Relaxed structures from a DFT study of a free-standing (111) film of 5 cation layers cut from monoclinic (P21/c) Hf0.5Zr0.5O2; Hf and Zr in alternate planes, with 4 × (O added as a peroxide) on each face per 49 Å² cell

They can include metastable forms, forms that only their symmetry keeps from distorting, and reference structures, such as a clean host or a free molecule. Many lattices were held, and may come from another functional. Learned potentials proposed many of the starting structures, and made any amorphous part.

A film (10 Hf, 48 O and 10 Zr atoms), relaxed in r2SCAN+rVV10:
68
Lattice="7.2949 0 0 -3.1298 6.7151 0 0 0 28.8" pbc="T T F"
O 2.361 4.446 6.976
O 3.412 1.446 7.33
O -1.239 5.779 7.383
O -0.317 1.445 7.681
O 1.57 5.43 7.764
O -2.62 6.035 7.831
O -1.081 2.675 7.921
Zr 1.649 0.954 8.473
Zr 5.142 0.862 8.592
O 3.565 2.242 8.564
Hf 3.28 4.419 8.812
Hf -0.181 4.503 8.81
O 1.313 3.158 9.167
O 5.219 4.305 9.47
O 0.082 6.53 9.556
O 2.965 6.126 9.818
O 5.48 1.703 10.411
O 1.115 0.943 10.54
O 3.253 3.539 10.806
O -0.112 4.365 10.986
Zr 1.419 2.919 11.386
Zr 5.235 3.458 11.395
Hf 6.526 0.276 11.625
Hf -0.468 6.465 11.629
O -2.375 5.565 12.053
O 1.515 6.494 12.18
O -0.457 2.188 12.471
O 2.473 1.513 12.628
O 1.807 3.922 13.173
O 4.679 3.279 13.442
O -0.424 5.653 13.624
O 3.443 6.673 13.841
Zr 1.556 5.673 14.175
Zr -2.31 5.242 14.297
Hf 2.814 2.514 14.407
Hf 6.24 2.06 14.509
O 4.344 1.093 14.851
O 0.934 2.067 15.025
O 3.111 4.454 15.281
O -1.262 3.812 15.516
O -1.917 6.223 16.065
O 0.964 5.546 16.253
O 6.293 1.255 16.48
O 2.87 2.207 16.645
Zr 4.415 0.765 17.074
Zr 0.974 1.287 17.069
Hf 2.528 4.297 17.314
Hf -0.897 4.79 17.286
O 0.604 3.385 17.691
O 4.543 4.229 17.859
O 2.536 0.038 18.156
O 2.412 6.07 18.278
O 4.828 1.641 18.896
O 0.442 1.143 19.17
O 2.581 3.464 19.213
O -0.825 4.569 19.567
Zr 4.511 3.385 19.859
Hf 5.799 0.225 20.104
Zr 0.735 3.178 20.053
Hf -1.208 6.619 20.125
O 4.245 5.531 20.348
O 1.563 5.221 20.756
O 6.091 2.268 20.907
O 0.757 6.448 20.923
O 2.221 1.759 21.028
O 3.512 2.326 21.317
O -2.95 6.495 21.469
O -0.228 2.849 21.824

A film (10 Hf, 48 O and 10 Zr atoms), relaxed in r2SCAN+rVV10:
68
Lattice="7.2949 0 0 -3.1298 6.7151 0 0 0 28.8" pbc="T T F"
O 1.056 6.668 7.022
O 2.999 2.552 7.234
O 4.269 5.532 7.346
O -0.047 1.46 7.616
O 1.441 5.365 7.616
O -1.659 5.969 7.619
O -0.899 2.631 7.859
Zr 5.443 0.737 8.435
Zr 1.889 1.142 8.468
O 3.744 2.187 8.464
Hf 3.298 4.288 8.72
Hf -0.224 4.583 8.792
O 1.367 3.292 9.148
O 5.198 4.259 9.404
O 0.068 6.54 9.544
O 3.041 6.042 9.752
O 5.492 1.671 10.315
O 1.13 1.026 10.469
O 3.265 3.536 10.791
O -0.141 4.372 10.94
Zr 5.237 3.415 11.333
Zr 1.418 2.964 11.368
Hf 6.52 0.268 11.551
Hf -0.48 6.492 11.592
O -2.367 5.579 11.985
O 1.517 6.489 12.123
O -0.467 2.184 12.415
O 2.466 1.531 12.596
O 1.792 3.935 13.152
O 4.68 3.288 13.39
O -0.422 5.676 13.584
O 3.444 6.68 13.785
Zr 1.56 5.696 14.137
Zr -2.308 5.251 14.238
Hf 2.818 2.527 14.373
Hf 6.244 2.069 14.458
O 4.348 1.105 14.806
O 0.936 2.074 14.981
O 3.116 4.468 15.238
O -1.258 3.821 15.463
O -1.919 6.23 16.015
O 0.966 5.559 16.209
O 6.293 1.264 16.432
O 2.872 2.217 16.599
Zr 4.418 0.777 17.033
Zr 0.974 1.293 17.021
Hf -0.898 4.799 17.234
Hf 2.529 4.309 17.27
O 0.605 3.396 17.643
O 4.545 4.236 17.812
O 2.535 0.047 18.107
O 2.415 6.082 18.233
O 4.828 1.651 18.852
O 0.442 1.153 19.123
O 2.582 3.477 19.168
O -0.824 4.579 19.521
Zr 4.513 3.397 19.814
Zr 0.736 3.188 20.006
Hf 5.8 0.236 20.06
Hf -1.207 6.629 20.078
O 4.246 5.542 20.304
O 1.564 5.232 20.71
O 6.092 2.278 20.861
O 0.757 6.459 20.877
O 2.223 1.77 20.979
O 3.512 2.337 21.271
O -2.948 6.507 21.424
O -0.226 2.859 21.778

A film (10 Hf, 48 O and 10 Zr atoms), relaxed in r2SCAN+rVV10:
68
Lattice="7.2949 0 0 -3.1298 6.7151 0 0 0 28.8" pbc="T T F"
O 0.675 4.934 7.017
O 3.46 1.287 7.336
O 4.24 5.442 7.493
O -0.243 1.353 7.829
O -1.738 5.958 7.785
O 1.73 5.463 7.882
O -1.052 2.563 8.041
O 3.565 2.228 8.471
Zr 5.16 0.803 8.673
Zr 1.707 1.125 8.66
Hf -0.252 4.577 8.787
Hf 3.264 4.367 8.955
O 1.324 3.213 9.228
O 5.198 4.249 9.567
O 0.047 6.569 9.641
O 3.002 6.098 9.92
O 5.418 1.664 10.522
O 1.095 0.989 10.664
O 3.241 3.522 10.929
O -0.124 4.38 11.11
Zr 1.394 2.961 11.524
Zr 5.252 3.441 11.49
Hf 6.502 0.273 11.732
Hf -0.483 6.468 11.736
O -2.388 5.567 12.147
O 1.5 6.477 12.289
O -0.479 2.187 12.575
O 2.455 1.52 12.745
O 1.776 3.923 13.308
O 4.666 3.281 13.546
O -0.442 5.682 13.74
O 3.426 6.672 13.949
Zr 1.537 5.686 14.302
Zr -2.323 5.237 14.388
Hf 2.8 2.509 14.523
Hf 6.223 2.062 14.621
O 4.336 1.1 14.968
O 0.921 2.045 15.134
O 3.106 4.452 15.392
O -1.243 3.822 15.602
O -1.954 6.206 16.179
O 0.958 5.563 16.369
O 6.269 1.288 16.611
O 2.848 2.197 16.761
Zr 4.401 0.78 17.212
Zr 0.964 1.263 17.167
Hf 2.568 4.322 17.429
Hf -0.916 4.786 17.391
O 0.639 3.4 17.816
O 4.547 4.189 17.953
O 2.494 0.006 18.29
O 2.392 6.082 18.409
O 4.732 1.684 19.044
O 0.412 1.197 19.253
O 2.599 3.492 19.343
O -0.84 4.512 19.605
Zr 0.73 3.194 19.995
Zr 4.504 3.459 20.086
Hf 5.584 0.292 20.271
O 4.111 5.58 20.306
Hf -1.332 6.616 20.26
O 1.447 5.201 20.886
O 2.138 1.781 21.128
O -0.978 2.401 21.149
O 0.606 6.399 21.073
O 3.443 2.316 21.468
O -2.422 5.273 21.544
O 6.675 1.109 21.783

A film (10 Hf, 48 O and 10 Zr atoms), relaxed in r2SCAN+rVV10:
68
Lattice="7.2949 0 0 -3.1298 6.7151 0 0 0 28.8" pbc="T T F"
O 2.697 0.223 7.02
O 2.993 2.742 7.419
O 2.833 5.762 7.351
O -1.306 5.914 7.611
O -0.187 1.397 7.89
O 1.538 5.306 7.877
O -1.013 2.603 7.999
Zr 5.238 0.671 8.627
Zr 1.8 1.159 8.564
O 3.646 2.208 8.636
Hf -0.296 4.568 8.928
Hf 3.112 4.256 8.964
O 1.275 3.223 9.377
O 5.108 4.376 9.452
O 0.094 6.574 9.703
O 2.958 6.06 9.937
O 5.482 1.697 10.444
O 1.086 0.964 10.681
O 3.202 3.539 10.974
O -0.226 4.378 11.079
Zr 5.173 3.431 11.475
Zr 1.333 2.919 11.554
Hf 6.49 0.275 11.714
Hf -0.523 6.491 11.738
O -2.424 5.554 12.149
O 1.473 6.513 12.285
O -0.518 2.197 12.573
O 2.424 1.53 12.765
O 1.727 3.931 13.315
O 4.636 3.277 13.526
O -0.469 5.687 13.736
O 3.405 6.682 13.943
Zr 1.511 5.701 14.291
Zr -2.349 5.24 14.379
Hf 2.769 2.524 14.535
Hf 6.194 2.064 14.617
O 4.305 1.112 14.971
O 0.889 2.055 15.137
O 3.083 4.463 15.387
O -1.283 3.823 15.597
O -1.976 6.215 16.169
O 0.931 5.568 16.362
O 6.241 1.286 16.607
O 2.818 2.208 16.761
Zr 4.372 0.785 17.208
Zr 0.934 1.268 17.165
Hf 2.536 4.332 17.425
Hf -0.946 4.793 17.382
O 0.606 3.407 17.81
O 4.515 4.203 17.949
O 2.464 0.012 18.286
O 2.356 6.089 18.409
O 4.704 1.694 19.037
O 0.381 1.204 19.249
O 2.567 3.501 19.338
O -0.872 4.519 19.599
Zr 0.698 3.203 19.989
Zr 4.473 3.468 20.08
Hf 5.551 0.302 20.269
O 4.077 5.588 20.303
Hf -1.364 6.623 20.256
O 1.414 5.208 20.884
O 2.108 1.789 21.12
O -1.009 2.408 21.144
O 0.574 6.407 21.069
O 3.414 2.321 21.46
O -2.454 5.28 21.54
O 6.645 1.117 21.78

A film (10 Hf, 48 O and 10 Zr atoms), relaxed in r2SCAN+rVV10:
68
Lattice="7.2949 0 0 -3.1298 6.7151 0 0 0 28.9" pbc="T T F"
O 2.742 0.204 6.998
O 2.89 5.744 7.34
O 3.041 2.727 7.397
O -1.258 5.896 7.596
O -0.135 1.38 7.878
O 1.591 5.292 7.86
O -0.959 2.588 7.976
Zr 1.854 1.142 8.544
Zr 5.291 0.652 8.613
O 3.7 2.191 8.609
Hf 3.164 4.235 8.949
Hf -0.245 4.55 8.911
O 1.326 3.205 9.361
O 5.159 4.361 9.439
O 0.144 6.561 9.685
O 2.999 6.034 9.93
O 5.546 1.685 10.421
O 1.133 0.945 10.665
O 3.258 3.495 10.953
O -0.172 4.364 11.059
Zr 1.381 2.901 11.538
Zr 5.226 3.415 11.462
Hf 6.541 0.265 11.696
Hf -0.476 6.474 11.721
O -2.38 5.534 12.129
O 1.515 6.524 12.271
O -0.471 2.191 12.56
O 2.441 1.501 12.77
O 1.807 3.933 13.28
O 4.678 3.259 13.514
O -0.415 5.63 13.703
O 3.456 6.677 13.913
Zr 1.56 5.695 14.264
Zr -2.306 5.229 14.357
Hf 2.812 2.527 14.52
Hf 6.237 2.05 14.608
O 4.331 1.095 14.953
O 0.924 2.099 15.132
O 3.121 4.48 15.38
O -1.275 3.799 15.609
O -1.882 6.241 16.102
O 0.971 5.542 16.335
O 6.29 1.2 16.563
O 2.872 2.246 16.737
Zr 4.382 0.78 17.173
Zr 0.975 1.271 17.152
Hf -0.877 4.84 17.341
Hf 2.567 4.332 17.413
O 0.661 3.4 17.815
O 4.541 4.301 17.918
O 2.505 0.079 18.225
O 2.28 6.066 18.449
O 4.83 1.736 18.935
O 0.35 1.149 19.207
O 2.644 3.417 19.377
O -0.826 4.561 19.515
Zr 0.771 3.202 19.983
Zr 4.639 3.525 19.957
Hf 5.639 0.377 20.222
O 4.104 5.586 20.34
Hf -1.339 6.6 20.298
O 1.474 5.193 20.887
O 0.648 6.404 20.937
O -1.05 2.418 21.034
O 1.954 1.851 21.166
O 4.939 1.966 21.531
O 4.82 5.05 21.52
O 1.114 0.884 21.902
